Relaxed surfaces of BaClF5 (P21/m)

Miller indices refer to the conventional cell with roughly a = 5.4 Å, b = 4.6 Å, c = 8.7 Å, beta = 91.2°. A slab's termination, or an adsorbate's site, needn't be the most stable one. Unless it was free, the lattice is the bulk crystal's, which may come from another functional.

A (001) slab (4 Ba, 4 Cl and 20 F atoms), relaxed in r2SCAN with the first 16 atoms held:
28
Lattice="4.5981 0 0 0 5.402 0 0 0 33.8909" pbc="T T F"
F 1.15 3.988 12.178
F 3.449 0.882 13.01
Ba 3.449 3.772 13.665
F 1.15 2.169 14.101
F 1.15 4.947 14.781
Cl 1.15 1.176 15.76
F 1.15 2.705 16.533
F 3.449 4.329 16.603
F 1.15 0.364 17.288
F 3.449 1.988 17.358
Cl 3.449 3.517 18.131
F 3.449 5.148 19.109
F 3.449 2.524 19.79
Ba 1.15 0.921 20.226
F 1.15 3.811 20.881
F 3.449 0.705 21.713
F 3.449 4.665 7.945
F 3.449 2.307 8.458
Cl 3.449 3.76 9.349
F 3.449 5.38 10.369
F 3.449 2.67 11.045
Ba 1.15 1.132 11.555
Ba 3.449 3.561 22.336
F 1.15 2.023 22.846
F 1.15 4.715 23.522
Cl 1.15 0.933 24.542
F 1.15 2.386 25.433
F 1.15 0.028 25.946

A (11-1) slab (8 Ba, 8 Cl and 40 F atoms), relaxed in r2SCAN with the first 24 atoms held:
56
Lattice="7.0939 0 0 -3.1153 9.339 0 0 0 29.8642" pbc="T T F"
Cl 4.534 0.842 12.207
F 1.331 1.734 12.175
F 5.698 1.922 12.851
Ba -2.208 8.204 12.904
F 4.07 5.55 13.192
F 2.175 8.868 13.409
Ba 1.359 6.214 13.697
F 3.662 3.157 13.75
F 0.935 3.344 14.426
Cl 4.827 4.236 14.394
F -0.295 8.184 14.659
F 0.312 0.817 14.841
F -1.026 5.532 15.024
F 3.56 7.503 15.205
F 5.445 3.004 15.438
Cl 1.553 2.112 15.47
F 2.718 3.191 16.114
Ba 5.021 0.135 16.167
F 1.09 6.819 16.455
F 2.31 0.799 16.672
F 0.682 4.427 17.014
Ba -1.621 7.483 16.96
F 5.049 4.614 17.689
Cl 1.846 5.506 17.657
F -2.857 9.066 6.898
F -0.812 8.048 7.786
Cl -2.518 8.288 8.321
F 2.866 8.532 8.862
F 2.654 5.385 8.971
Ba 0.842 6.859 9.756
F -0.204 4.178 9.889
F -1.936 7.311 10.03
F -0.286 1.669 10.349
Ba 4.286 4.882 10.649
Cl 0.658 2.902 11.047
F 3.959 2.069 11.11
F 0.152 8.938 11.521
F 2.715 6.941 11.557
F 1.783 4.305 11.754
F -0.554 6.24 12.017
F 6.934 0.108 17.847
F 4.597 2.043 18.11
F 3.113 6.75 18.344
F 0.55 8.746 18.307
Cl 5.722 3.447 18.817
F 2.421 4.279 18.754
Ba 2.094 1.467 19.216
F -0.428 4.68 19.515
F -1.893 8.376 19.835
F -0.51 2.171 19.976
Ba 2.422 8.828 20.108
F 3.726 0.964 20.893
F 0.399 7.156 21.002
Cl -1.312 7.399 21.543
F 4.076 7.639 22.079
F -0.972 6.622 22.967

A (110) slab (6 Ba, 6 Cl and 30 F atoms), relaxed in r2SCAN with the first 16 atoms held:
42
Lattice="7.0939 0 0 -0.135 8.7042 0 0 0 26.0522" pbc="T T F"
F 2.685 4.677 11.15
F 6.54 3.842 11.401
F 3.662 0.312 11.924
F 0.177 6.437 12.057
F 4.07 2.739 12.303
F 0.935 0.232 12.621
Cl 4.827 1.071 12.925
Ba 1.359 3.165 13.021
Ba 4.886 5.308 13.032
Cl 1.418 7.402 13.127
F 5.31 8.241 13.431
F 2.175 5.734 13.749
F 6.068 2.036 13.995
F 2.583 8.162 14.128
F 6.799 4.631 14.651
F 3.56 3.796 14.902
F 3.974 7.055 7.241
F 6.615 0.312 8.015
F 2.331 4.079 8.325
F 5.226 5.106 8.55
F 6.71 2.644 8.79
Cl 4.483 6.909 8.854
Cl 0.496 1.06 9.181
F 3.942 8.516 9.201
F 1.106 8.181 9.521
Ba 4.03 2.957 9.594
Ba 0.646 5.295 9.609
F 1.655 1.995 10.479
F 5.081 6.69 10.638
F 1.164 1.783 15.415
F 4.591 6.478 15.574
Ba 5.599 3.178 16.443
F 5.139 0.292 16.531
Ba 2.215 5.516 16.458
Cl 5.749 7.414 16.871
F 2.168 8.661 16.851
Cl 1.762 1.564 17.198
F 6.629 5.829 17.263
F 1.019 3.367 17.502
F 3.914 4.394 17.727
F 6.724 8.161 18.038
F 2.271 1.418 18.812

A (010) slab (6 Ba, 6 Cl and 30 F atoms), relaxed in r2SCAN with the first 14 atoms held:
42
Lattice="5.402 0 0 -0.1773 8.7034 0 0 0 27.2952" pbc="T T F"
F 2.343 0.412 12.498
Cl 3.872 1.185 12.498
F 0.1 2.164 12.498
F 2.879 2.845 12.498
F 1.06 4.768 12.498
Ba 3.95 5.423 12.498
F 4.506 8.361 12.498
F 0.718 0.342 14.797
Ba 1.275 3.281 14.797
F 4.165 3.936 14.797
F 2.346 5.858 14.797
F 5.125 6.539 14.797
Cl 1.353 7.518 14.797
F 2.882 8.291 14.797
F 2.461 0.532 6.991
F 4.519 8.225 7.415
Cl 3.938 1.244 7.485
F 3.093 2.852 7.584
F 0.092 2.192 8.012
Ba 3.969 5.615 8.185
F 1.272 5.046 8.324
F 2.468 0.536 9.871
F 0.072 0.329 10.011
Cl 1.177 7.909 10.114
Ba 1.27 3.215 10.155
F 4.008 4.057 10.192
F -0.066 6.524 10.347
F 2.661 6.66 10.295
F 5.291 2.18 16.948
F 2.564 2.043 17
F 1.217 4.647 17.103
Ba 3.955 5.489 17.141
Cl 4.047 0.795 17.181
F 5.153 8.374 17.284
F 2.757 8.167 17.424
F 3.953 3.658 18.971
Ba 1.256 3.088 19.11
F 5.133 6.511 19.283
F 2.131 5.851 19.711
Cl 1.287 7.46 19.81
F 0.706 0.478 19.88
F 2.764 8.172 20.305
